Relaxed crystal structures

Ca6In2NF (Fm-3m), relaxed in r2SCAN:
{"group": "Fm-3m", "cell": {"a": 9.885}, "sites": [["Ca", "24e", 0.2402, 0, 0], ["In", "8c", 0.25, 0.25, 0.25], ["N", "4a", 0, 0, 0], ["F", "4b", 0.5, 0.5, 0.5]]}

Cs2InAlF6 (Fm-3m), relaxed in r2SCAN:
{"group": "Fm-3m", "cell": {"a": 9.008}, "sites": [["Cs", "8c", 0.25, 0.25, 0.25], ["Al", "4a", 0, 0, 0], ["In", "4b", 0.5, 0.5, 0.5], ["F", "24e", 0.2025, 0, 0]]}

CsInF3 (Fm-3m), relaxed in PBEsol:
{"group": "Fm-3m", "cell": {"a": 9.348}, "sites": [["Cs", "8c", 0.25, 0.25, 0.25], ["In", "4a", 0, 0, 0], ["In", "4b", 0.5, 0.5, 0.5], ["F", "24e", 0.2238, 0, 0]]}

Cs2InGaF6 (Fm-3m), relaxed in r2SCAN:
{"group": "Fm-3m", "cell": {"a": 9.116}, "sites": [["Cs", "8c", 0.25, 0.25, 0.25], ["Ga", "4a", 0, 0, 0], ["In", "4b", 0.5, 0.5, 0.5], ["F", "24e", 0.2092, 0, 0]]}

Rb2InGaF6 (Fm-3m), relaxed in r2SCAN:
{"group": "Fm-3m", "cell": {"a": 8.945}, "sites": [["Rb", "8c", 0.25, 0.25, 0.25], ["Ga", "4a", 0, 0, 0], ["In", "4b", 0.5, 0.5, 0.5], ["F", "24e", 0.2124, 0, 0]]}

Cs2InCrF6 (Fm-3m), relaxed in r2SCAN:
{"group": "Fm-3m", "cell": {"a": 9.111}, "sites": [["Cs", "8c", 0.25, 0.25, 0.25], ["Cr", "4a", 0, 0, 0], ["In", "4b", 0.5, 0.5, 0.5], ["F", "24e", 0.2112, 0, 0]]}

Cs2InGaF6 (R-3m), relaxed in r2SCAN:
{"group": "R-3m", "cell": {"a": 6.358, "c": 35.704}, "sites": [["Cs", "6c", 0, 0, 0.1338], ["Cs", "6c", 0, 0, 0.2985], ["In", "6c", 0, 0, 0.4091], ["Ga", "3a", 0, 0, 0], ["Ga", "3b", 0, 0, 0.5], ["F", "18h", 0.1404, 0.8596, 0.4688], ["F", "18h", 0.1912, 0.8088, 0.6361]]}

Cs2InGaF6 (R3), relaxed in r2SCAN:
{"group": "R3", "cell": {"a": 6.982, "c": 14.65}, "sites": [["Ga", "3a", 0, 0, 0], ["In", "3a", 0, 0, 0.2161], ["Cs", "3a", 0, 0, 0.4892], ["Cs", "3a", 0, 0, 0.7488], ["F", "9b", 0.1866, 0.2291, 0.0874], ["F", "9b", 0.8112, 0.7494, 0.9314]]}

Cs2InGaF6 (P1), relaxed in r2SCAN:
{"group": "P1", "cell": {"a": 6.417, "b": 6.705, "c": 5.967, "alpha": 66.29, "beta": 66.5, "gamma": 66.9}, "sites": [["Ga", "1a", 0, 0, 0], ["In", "1a", 0.1829, 0.1995, 0.2711], ["Cs", "1a", 0.4732, 0.485, 0.5079], ["Cs", "1a", 0.726, 0.7616, 0.7601], ["F", "1a", 0.2616, 0.128, 0.8408], ["F", "1a", 0.8478, 0.2577, 0.1371], ["F", "1a", 0.1264, 0.8678, 0.2942], ["F", "1a", 0.7492, 0.8694, 0.1944], ["F", "1a", 0.1835, 0.7568, 0.8651], ["F", "1a", 0.8765, 0.1618, 0.7152]]}
